Relaxed structures: Pa-3 SrN2O6(100) on Pca21 ZrO2(110)

2 cells of SrN2O6(100) on 3 of ZrO2(110), with [010] along [1-10]; the film is strained by −0.7% and −4.9% in the plane and +5.0% along its normal. The learned potential PET-MAD placed the film on the substrate, for up to three pairs of terminations. DFT then relaxed up to 6 Å on each side of the interface, with the rest of the substrate held and the rest of the film rigid, and the same atoms of each slab alone.

The interface (40 N, 240 O, 20 Sr and 60 Zr atoms), relaxed in r2SCAN+rVV10:
360
Lattice="0 7.3101 0 -15.2562 0 0 0 0 51.84" pbc="T T F"
O -11.815 0.464 6.699
O -6.729 0.464 6.699
O -1.644 0.464 6.699
O -14.041 3.359 6.667
O -8.956 3.359 6.667
O -3.87 3.359 6.667
O -11.404 3.262 6.874
O -6.319 3.262 6.874
O -1.233 3.262 6.874
Zr -10.238 1.582 7.148
Zr -5.152 1.582 7.148
Zr -0.067 1.582 7.148
Zr -15.219 4.946 7.115
Zr -10.133 4.946 7.115
Zr -5.048 4.946 7.115
O -14.4 6.869 7.209
O -9.315 6.869 7.209
O -4.23 6.869 7.209
O -11.944 5.369 8.028
O -6.859 5.369 8.028
O -1.773 5.369 8.028
Zr -12.703 3.383 8.452
Zr -7.617 3.383 8.452
Zr -2.532 3.383 8.452
Zr -12.686 7.21 8.464
Zr -7.601 7.21 8.464
Zr -2.515 7.21 8.464
O -13.976 1.692 8.776
O -8.891 1.692 8.776
O -3.805 1.692 8.776
O -11.411 1.618 8.897
O -6.326 1.618 8.897
O -1.24 1.618 8.897
O -14.484 4.556 8.889
O -9.399 4.556 8.889
O -4.314 4.556 8.889
O -11.994 3.972 10.318
O -6.909 3.972 10.318
O -1.823 3.972 10.318
O -13.992 6.861 10.27
O -8.907 6.861 10.27
O -3.821 6.861 10.27
O -11.445 6.755 10.433
O -6.36 6.755 10.433
O -1.275 6.755 10.433
Zr -15.226 1.262 10.584
Zr -10.14 1.262 10.584
Zr -5.055 1.262 10.584
Zr -10.188 5.088 10.728
Zr -5.103 5.088 10.728
Zr -0.018 5.088 10.728
O -14.544 3.098 11.184
O -9.458 3.098 11.184
O -4.373 3.098 11.184
O -12.004 1.59 11.635
O -6.919 1.59 11.635
O -1.833 1.59 11.635
Zr -12.705 6.93 12.147
Zr -7.62 6.93 12.147
Zr -2.534 6.93 12.147
Zr -12.705 3.395 12.272
Zr -7.62 3.395 12.272
Zr -2.534 3.395 12.272
O -13.985 5.247 12.399
O -8.899 5.247 12.399
O -3.814 5.247 12.399
O -14.547 0.697 12.494
O -9.462 0.697 12.494
O -4.376 0.697 12.494
O -11.442 5.114 12.526
O -6.357 5.114 12.526
O -1.271 5.114 12.526
O -13.985 3.077 13.944
O -8.899 3.077 13.944
O -3.814 3.077 13.944
O -12.004 0.184 13.976
O -6.919 0.184 13.976
O -1.833 0.184 13.976
O -11.442 2.944 14.071
O -6.357 2.944 14.071
O -1.271 2.944 14.071
Zr -15.248 4.796 14.198
Zr -10.163 4.796 14.198
Zr -5.077 4.796 14.198
Zr -15.248 1.261 14.323
Zr -10.163 1.261 14.323
Zr -5.077 1.261 14.323
O -14.547 6.601 14.835
O -9.462 6.601 14.835
O -4.376 6.601 14.835
O -12.004 5.098 15.287
O -6.919 5.098 15.287
O -1.833 5.098 15.287
Zr -12.705 3.129 15.799
Zr -7.62 3.129 15.799
Zr -2.534 3.129 15.799
Zr -12.705 6.904 15.924
Zr -7.62 6.904 15.924
Zr -2.534 6.904 15.924
O -13.985 1.446 16.051
O -8.899 1.446 16.051
O -3.814 1.446 16.051
O -14.547 4.205 16.146
O -9.462 4.205 16.146
O -4.376 4.205 16.146
O -11.442 1.312 16.178
O -6.357 1.312 16.178
O -1.271 1.312 16.178
O -12.004 3.693 17.628
O -6.919 3.693 17.628
O -1.833 3.693 17.628
O -13.985 6.585 17.596
O -8.899 6.585 17.596
O -3.814 6.585 17.596
O -11.442 6.452 17.724
O -6.357 6.452 17.724
O -1.271 6.452 17.724
Zr -15.248 0.994 17.85
Zr -10.163 0.994 17.85
Zr -5.077 0.994 17.85
Zr -15.248 4.769 17.975
Zr -10.163 4.769 17.975
Zr -5.077 4.769 17.975
O -14.547 2.799 18.487
O -9.462 2.799 18.487
O -4.376 2.799 18.487
O -12.01 1.287 18.923
O -6.92 1.292 18.933
O -1.845 1.296 18.918
Zr -12.727 6.624 19.413
Zr -7.639 6.627 19.422
Zr -2.546 6.612 19.404
Zr -12.689 3.114 19.542
Zr -7.6 3.121 19.547
Zr -2.516 3.12 19.549
O -13.986 4.949 19.703
O -8.895 4.953 19.692
O -3.817 4.951 19.703
O -14.547 0.404 19.811
O -9.46 0.397 19.814
O -4.38 0.414 19.824
O -11.445 4.835 19.822
O -1.274 4.831 19.84
O -6.349 4.834 19.86
O -13.959 2.756 21.209
O -8.892 2.768 21.187
O -3.779 2.781 21.244
O -1.794 7.163 21.215
O -11.443 2.662 21.312
O -6.359 2.667 21.346
O -1.259 2.682 21.334
O -11.96 7.16 21.255
O -6.885 7.193 21.273
Zr -15.217 4.493 21.612
Zr -10.175 4.496 21.571
Zr -5.079 4.467 21.631
Zr -15.241 0.996 21.689
Zr -10.175 1 21.68
Zr -5.09 1.015 21.657
O -14.511 6.33 22.164
O -9.412 6.307 22.16
O -4.374 6.318 22.162
O -11.975 4.821 22.655
O -6.846 4.827 22.706
O -1.772 4.831 22.775
Zr -12.768 2.842 22.976
Zr -7.775 2.848 22.983
Zr -2.534 2.834 23.003
Zr -2.553 6.741 23.022
Zr -7.614 6.728 23.073
Zr -12.679 6.75 23.071
O -13.946 1.136 23.292
O -8.865 1.115 23.254
O -3.804 1.161 23.302
O -1.352 1.028 23.424
O -14.482 3.842 23.395
O -9.449 3.841 23.374
O -11.501 1.063 23.464
O -6.421 1.096 23.541
O -4.305 3.758 23.515
O -7.147 3.539 25.119
O -8.084 5.532 25.131
O -3.248 6.224 25.135
O -12.247 3.757 25.184
O -11.731 5.889 25.181
Sr -5.013 1.974 25.307
O -1.87 3.535 25.253
O -5.41 6.156 25.272
N -11.537 4.722 25.591
N -4.337 5.678 25.601
N -7.617 4.521 25.742
O -0.339 2.086 25.776
N -0.783 3.23 25.797
O -0.141 4.137 26.426
O -4.199 4.764 26.424
O -10.68 4.5 26.457
O -7.181 0.716 26.7
O -2.855 1.1 26.783
Sr -13.385 2.38 26.935
O -14.504 7.288 26.891
O -11.016 1.16 27.012
O -7.652 4.501 26.971
Sr -1.706 6.056 27.071
Sr -9.246 6.527 27.202
N -6.478 0.367 27.694
O -5.311 0.752 27.788
N -2.617 1.532 27.945
N -10.659 1.673 28.105
N -14.262 7.068 28.103
O -3.138 2.558 28.383
O -9.593 1.292 28.644
O -6.988 6.917 28.559
O -13.381 0.429 28.694
O -1.809 0.872 28.662
O -11.359 2.535 28.656
O -14.912 6.211 28.723
O -15.045 2.7 29.039
O -13.403 4.117 28.951
O -9.573 4.711 29.127
O -3.598 6.044 29.087
O -11.196 6.147 29.087
O -5.678 4.088 29.314
O -1.877 4.737 29.269
O -7.224 2.561 29.451
N -14.39 3.641 29.55
N -10.615 5.174 29.627
N -2.966 5.176 29.716
N -6.736 3.653 29.787
O -14.73 4.093 30.665
O -7.35 4.348 30.669
O -11.093 4.67 30.672
O -3.408 4.722 30.796
Sr -9.425 2.584 30.896
Sr -1.796 2.584 30.896
Sr -13.241 6.244 30.899
Sr -5.612 6.244 30.899
O -7.993 0.324 31.001
O -0.365 0.324 31.001
O -11.563 0.924 31.105
O -3.935 0.924 31.105
N -12.041 1.486 32.135
N -4.413 1.486 32.135
N -8.234 0.028 32.203
N -0.606 0.028 32.203
O -11.492 2.48 32.629
O -3.864 2.48 32.629
O -13.058 1.045 32.695
O -5.43 1.045 32.695
O -9.159 0.623 32.816
O -1.53 0.623 32.816
O -15.175 6.466 32.773
O -7.547 6.466 32.773
O -15.157 2.805 33.047
O -7.529 2.805 33.047
O -9.149 4.285 33.009
O -1.521 4.285 33.009
O -13.063 4.703 33.146
O -5.435 4.703 33.146
O -11.48 6.116 33.188
O -3.852 6.116 33.188
N -8.229 3.673 33.621
N -0.601 3.673 33.621
N -12.037 5.133 33.695
N -4.409 5.133 33.695
O -11.556 4.574 34.724
O -3.928 4.574 34.724
O -8.004 3.966 34.832
O -0.376 3.966 34.832
Sr -13.239 2.585 34.931
Sr -5.611 2.585 34.931
Sr -9.427 6.239 34.934
Sr -1.798 6.239 34.934
O -10.864 1.194 35.036
O -3.236 1.194 35.036
O -14.924 0.598 35.137
O -7.296 0.598 35.137
N -14.446 0.036 36.165
N -6.817 0.036 36.165
N -10.62 1.492 36.234
N -2.992 1.492 36.234
O -13.415 0.464 36.711
O -5.787 0.464 36.711
O -15.001 6.364 36.678
O -7.372 6.364 36.678
O -9.695 0.9 36.844
O -2.067 0.9 36.844
O -11.3 2.368 36.803
O -3.672 2.368 36.803
O -9.695 4.553 37.053
O -2.067 4.553 37.053
O -11.304 6.02 37.09
O -3.676 6.02 37.09
O -14.989 2.697 37.229
O -7.361 2.697 37.229
O -13.416 4.134 37.173
O -5.788 4.134 37.173
N -14.437 3.69 37.723
N -6.809 3.69 37.723
N -10.618 5.149 37.665
N -2.99 5.149 37.665
O -14.917 4.249 38.753
O -7.289 4.249 38.753
O -10.856 4.85 38.867
O -3.228 4.85 38.867
Sr -9.425 2.584 38.963
Sr -1.796 2.584 38.963
Sr -13.241 6.244 38.966
Sr -5.612 6.244 38.966
O -7.993 0.324 39.068
O -0.365 0.324 39.068
O -11.563 0.924 39.172
O -3.935 0.924 39.172
N -12.062 1.467 40.185
N -4.433 1.467 40.185
N -8.32 7.262 40.223
N -0.692 7.262 40.223
O -13.114 1.006 40.686
O -5.486 1.006 40.686
O -11.511 2.458 40.696
O -3.882 2.458 40.696
O -9.282 0.498 40.795
O -1.654 0.498 40.795
O -7.68 6.354 40.785
O -0.052 6.354 40.785
O -7.654 2.736 41.177
O -0.026 2.736 41.177
O -13.129 4.678 41.25
O -5.501 4.678 41.25
O -9.322 4.103 41.263
O -1.694 4.103 41.263
O -11.503 6.099 41.254
O -3.875 6.099 41.254
N -8.303 3.607 41.786
N -0.675 3.607 41.786
N -12.129 5.184 41.81
N -4.501 5.184 41.81
Sr -13.245 2.513 42.915
Sr -5.617 2.513 42.915
O -7.929 3.998 42.922
O -0.301 3.998 42.922
O -11.766 4.761 42.939
O -4.138 4.761 42.939
Sr -9.439 6.27 42.96
Sr -1.811 6.27 42.96
O -15.121 0.688 43.232
O -7.493 0.688 43.232
O -11.245 0.864 43.192
O -3.617 0.864 43.192
N -14.63 0.17 44.305
N -7.002 0.17 44.305
N -10.838 1.306 44.332
N -3.21 1.306 44.332
O -11.283 2.383 44.737
O -3.655 2.383 44.737
O -15.069 6.392 44.694
O -7.441 6.392 44.694
O -13.73 0.788 44.888
O -6.103 0.788 44.888
O -10.012 0.63 44.953
O -2.384 0.63 44.953

The strained slab of Pa-3 SrN2O6(100) alone (40 N, 120 O and 20 Sr atoms), relaxed in r2SCAN+rVV10:
180
Lattice="0 7.3101 0 -15.2562 0 0 0 0 33.6" pbc="T T F"
O -12.564 4.466 6.891
O -4.926 4.458 6.884
O -8.726 4.601 6.86
O -1.094 4.599 6.859
O -15.032 2.88 7.08
O -7.405 2.879 7.084
O -11.224 6.165 7.115
O -3.595 6.161 7.106
N -7.847 3.972 7.463
N -0.222 3.967 7.468
N -11.66 5.068 7.487
N -4.029 5.065 7.484
O -15.02 4.468 8.566
O -11.165 4.537 8.552
O -7.383 4.476 8.554
O -3.538 4.537 8.552
O -14.558 0.506 8.85
Sr -13.061 2.737 8.828
Sr -5.432 2.738 8.827
Sr -9.236 6.305 8.822
Sr -1.611 6.304 8.82
O -6.928 0.507 8.853
O -10.769 1.239 8.867
O -3.144 1.236 8.867
N -14.185 0.082 9.977
N -6.557 0.084 9.98
N -10.382 1.649 9.993
N -2.756 1.647 9.992
O -13.184 0.593 10.532
O -5.554 0.595 10.533
O -9.35 1.159 10.507
O -1.726 1.158 10.507
O -14.816 6.483 10.541
O -7.187 6.483 10.544
O -11.029 2.526 10.594
O -3.402 2.525 10.595
O -14.809 2.823 11.002
O -7.184 2.828 10.997
O -13.204 4.282 10.987
O -5.573 4.281 10.987
O -9.401 4.759 10.99
O -1.775 4.758 10.989
O -11.004 6.22 10.976
O -3.378 6.217 10.975
N -14.233 3.805 11.513
N -6.605 3.806 11.511
N -10.419 5.261 11.516
N -2.792 5.258 11.515
O -14.689 4.318 12.564
O -7.061 4.318 12.562
O -10.856 4.786 12.596
O -3.23 4.785 12.596
Sr -9.237 2.691 12.775
Sr -1.609 2.691 12.775
Sr -13.053 6.351 12.778
Sr -5.425 6.351 12.778
O -7.805 0.43 12.88
O -0.177 0.43 12.88
O -11.375 1.031 12.985
O -3.747 1.031 12.985
N -11.853 1.593 14.014
N -4.225 1.593 14.014
N -8.046 0.135 14.082
N -0.418 0.135 14.082
O -11.305 2.587 14.508
O -3.676 2.587 14.508
O -12.87 1.152 14.574
O -5.242 1.152 14.574
O -8.971 0.73 14.695
O -1.343 0.73 14.695
O -14.988 6.572 14.652
O -7.359 6.572 14.652
O -14.97 2.912 14.926
O -7.342 2.912 14.926
O -8.962 4.392 14.888
O -1.334 4.392 14.888
O -12.876 4.809 15.025
O -5.248 4.809 15.025
O -11.293 6.223 15.067
O -3.664 6.223 15.067
N -8.041 3.78 15.5
N -0.413 3.78 15.5
N -11.849 5.24 15.574
N -4.221 5.24 15.574
O -11.369 4.681 16.604
O -3.741 4.681 16.604
O -7.817 4.073 16.711
O -0.189 4.073 16.711
Sr -13.051 2.692 16.811
Sr -5.423 2.692 16.811
Sr -9.239 6.345 16.813
Sr -1.611 6.345 16.813
O -10.677 1.3 16.916
O -3.048 1.3 16.916
O -14.736 0.705 17.016
O -7.108 0.705 17.016
N -14.258 0.143 18.044
N -6.63 0.143 18.044
N -10.432 1.598 18.113
N -2.804 1.598 18.113
O -13.228 0.571 18.59
O -5.6 0.571 18.59
O -14.813 6.471 18.557
O -7.185 6.471 18.557
O -9.508 1.007 18.723
O -1.879 1.007 18.723
O -11.113 2.474 18.682
O -3.485 2.474 18.682
O -9.507 4.66 18.932
O -1.879 4.66 18.932
O -11.116 6.127 18.969
O -3.488 6.127 18.969
O -14.801 2.804 19.108
O -7.173 2.804 19.108
O -13.228 4.241 19.052
O -5.6 4.241 19.052
N -10.431 5.256 19.544
N -2.803 5.256 19.544
N -14.249 3.797 19.603
N -6.621 3.797 19.603
O -14.729 4.356 20.632
O -7.101 4.356 20.632
O -10.668 4.957 20.747
O -3.04 4.957 20.747
Sr -9.237 2.691 20.842
Sr -1.609 2.691 20.842
Sr -13.053 6.351 20.845
Sr -5.425 6.351 20.845
O -7.805 0.43 20.947
O -0.177 0.43 20.947
O -11.375 1.031 21.052
O -3.747 1.031 21.052
N -8.132 0.059 22.102
N -0.504 0.059 22.102
N -11.874 1.574 22.064
N -4.246 1.574 22.064
O -12.926 1.113 22.565
O -5.298 1.113 22.565
O -11.323 2.565 22.576
O -3.695 2.565 22.576
O -9.094 0.605 22.674
O -1.466 0.605 22.674
O -15.12 6.461 22.664
O -7.492 6.461 22.664
O -15.095 2.843 23.056
O -7.467 2.843 23.056
O -9.134 4.21 23.142
O -1.506 4.21 23.142
O -12.941 4.785 23.129
O -5.313 4.785 23.129
O -11.316 6.206 23.133
O -3.688 6.206 23.133
N -8.115 3.714 23.665
N -0.487 3.714 23.665
N -11.941 5.291 23.689
N -4.313 5.291 23.689
Sr -13.058 2.62 24.794
Sr -5.43 2.62 24.794
O -7.741 4.105 24.801
O -0.113 4.105 24.801
O -11.578 4.868 24.818
O -3.95 4.868 24.818
Sr -9.252 6.377 24.839
Sr -1.623 6.377 24.839
O -14.933 0.795 25.111
O -7.305 0.795 25.111
O -11.057 0.971 25.071
O -3.429 0.971 25.071
N -14.442 0.277 26.184
N -6.814 0.277 26.184
N -10.651 1.413 26.211
N -3.022 1.413 26.211
O -11.095 2.489 26.617
O -3.467 2.489 26.617
O -14.881 6.499 26.573
O -7.253 6.499 26.573
O -9.824 0.737 26.832
O -2.196 0.737 26.832
O -13.543 0.895 26.768
O -5.915 0.895 26.768
